Relaxed structures: In0.125Ga0.875As/Al0.8125Ga0.1875As0.5P0.5 on GaAs(001)

Each layer is strained to the substrate's lattice, and an alloy is one quasirandom cell.

A superlattice of the two layers (Al20As36Ga24In4P12), relaxed in r2SCAN:
96
Lattice="7.9917 0 0 0 7.9917 0 0 0 33.6732" pbc="T T T"
Ga 3.973 4.02 0.725
Ga 0.022 4.057 0.683
In 0.014 7.941 0.703
Ga 3.981 7.968 0.742
As 6.004 4.099 2.078
As 1.988 4.008 2.174
As 5.91 7.892 2.185
As 2.078 7.99 2.261
Ga 2.004 2.02 3.633
In 5.993 2.028 3.62
Ga 2.01 5.98 3.643
Ga 5.978 5.969 3.639
As 0.089 2.001 5.134
As 3.91 2.009 5.137
As 3.995 5.976 5.074
As 7.989 5.991 5.055
Ga 0.015 4.011 6.511
Ga 3.981 4.006 6.506
Ga 0.013 7.976 6.508
Ga 3.981 7.978 6.504
As 5.991 0.001 7.918
As 2.012 4.008 7.919
As 5.979 3.995 7.899
As 1.998 7.98 7.938
Ga 2.012 2.012 9.331
Ga 5.977 2.011 9.333
Ga 2.011 5.981 9.329
Ga 5.974 5.981 9.329
As 0.001 2.088 10.707
As 0.009 5.909 10.688
As 3.992 1.996 10.787
As 3.977 5.994 10.766
Ga 0.019 4.011 12.198
Ga 3.982 4.009 12.198
In 0.026 7.984 12.211
Ga 3.97 7.977 12.203
As 5.995 4.082 13.575
As 2.004 3.995 13.661
As 5.896 7.903 13.654
As 2.094 0.008 13.759
Ga 2.028 2.025 15.141
In 5.969 2.014 15.125
Ga 2.019 5.973 15.123
Ga 5.975 5.978 15.105
As 7.987 6.001 16.514
As 0.088 1.991 16.608
As 4.005 5.976 16.559
As 3.91 2.01 16.679
Al 4.025 4.026 18.018
Ga 7.978 4.017 17.957
Al 0.017 7.971 17.987
Al 3.984 7.957 18.008
P 6.017 4.008 19.32
P 1.989 7.958 19.337
P 6.006 7.979 19.299
As 1.988 4.027 19.378
Al 6.004 1.994 20.611
Al 1.992 1.941 20.671
Al 1.954 6.049 20.746
Al 6.04 5.998 20.653
As 4.017 1.979 22.047
As 7.974 1.977 22.053
As 4.024 6.009 22.063
P 7.965 6.015 22.054
Al 4 3.991 23.439
Ga 7.985 4.044 23.394
Al 7.938 7.944 23.444
Al 4.05 0 23.492
As 1.983 4.01 24.83
As 6.007 4.008 24.834
As 1.979 7.976 24.822
P 6.013 7.974 24.83
Ga 6.049 1.945 26.172
Al 1.942 1.992 26.212
Al 6.004 6.043 26.218
Al 1.991 6 26.26
As 4.011 1.975 27.544
P 4.013 6.021 27.543
P 7.975 1.979 27.562
P 7.977 6.011 27.563
Al 4.054 4.044 28.852
Ga 7.937 3.993 28.855
Al 4.003 7.946 28.944
Al 7.981 7.991 28.911
As 2.01 3.998 30.191
P 5.984 4.008 30.226
P 1.985 7.984 30.239
P 6.004 7.978 30.263
Al 5.975 2.012 31.544
Al 2.013 1.971 31.566
Al 1.957 6.013 31.573
Al 6.026 5.977 31.582
As 7.986 2.088 32.915
P 0.01 5.907 32.89
As 3.998 1.992 33.005
As 3.976 5.999 32.959
